Relaxed surfaces of SbRbTa2O8 (P2/c)

Miller indices refer to the conventional cell with roughly a = 11.2 Å, b = 5.8 Å, c = 5.1 Å, beta = 90.8°. A slab's termination, or an adsorbate's site, needn't be the most stable one. Unless it was free, the lattice is the bulk crystal's, which may come from another functional.

A (100) slab (16 O, 2 Rb, 2 Sb and 4 Ta atoms), relaxed in r2SCAN+rVV10:
24
Lattice="5.1724 0 0 0 5.8633 0 0 0 27.0045" pbc="T T F"
Rb 1.223 4.051 8.232
O 3.292 3.662 9.803
O 0.623 2.189 9.872
O 2.848 0.499 10.216
O 0.293 5.327 10.284
Ta 1.207 1.023 11.023
Ta 3.773 4.847 10.999
O 4.737 0.766 12.318
O 2.163 5.082 12.319
O 2.166 2.297 12.451
O 4.743 3.568 12.457
Sb 3.885 2.005 13.501
Sb 1.288 3.859 13.504
O 0.429 2.295 14.547
O 3.006 3.567 14.554
O 3.01 0.781 14.686
O 0.435 5.097 14.686
Ta 1.399 1.016 16.006
Ta 3.965 4.84 15.981
O 4.88 0.537 16.721
O 2.324 5.364 16.789
O 4.549 3.674 17.133
O 1.88 2.202 17.201
Rb 3.949 1.812 18.773

A (100) slab (32 O, 4 Rb, 4 Sb and 8 Ta atoms), relaxed in r2SCAN+rVV10 with the first 26 atoms held:
48
Lattice="5.1724 0 0 0 5.8633 0 0 0 38.1091" pbc="T T F"
Sb 3.879 2.003 13.502
Sb 1.293 3.86 13.502
O 0.425 2.292 14.548
O 3.011 3.571 14.548
O 3.021 0.776 14.693
O 0.435 5.088 14.693
Ta 1.395 1.033 15.997
Ta 3.981 4.83 15.997
O 4.921 0.488 16.776
O 2.335 5.376 16.776
O 1.905 2.239 17.149
O 4.492 3.624 17.149
Rb 3.869 1.638 19.055
Rb 1.283 4.225 19.055
O 0.66 2.239 20.96
O 3.247 3.624 20.96
O 2.817 0.488 21.333
O 0.231 5.376 21.333
Ta 1.171 1.033 22.112
Ta 3.757 4.83 22.112
O 4.717 0.776 23.416
O 2.131 5.088 23.416
O 2.141 2.292 23.561
O 4.727 3.571 23.561
Sb 3.859 2.003 24.607
Sb 1.273 3.86 24.607
Rb 1.218 4.056 8.228
O 3.289 3.665 9.805
O 0.621 2.189 9.865
O 2.847 0.501 10.218
O 0.292 5.329 10.282
Ta 1.204 1.026 11.021
Ta 3.773 4.85 11.001
O 4.738 0.767 12.319
O 2.163 5.087 12.319
O 2.163 2.296 12.451
O 4.746 3.567 12.457
O 0.406 2.296 25.652
O 2.989 3.568 25.658
O 2.989 0.776 25.79
O 0.414 5.096 25.79
Ta 1.379 1.014 27.109
Ta 3.948 4.838 27.088
O 4.86 0.534 27.827
O 2.305 5.362 27.892
O 4.531 3.674 28.244
O 1.863 2.198 28.304
Rb 3.934 1.807 29.882
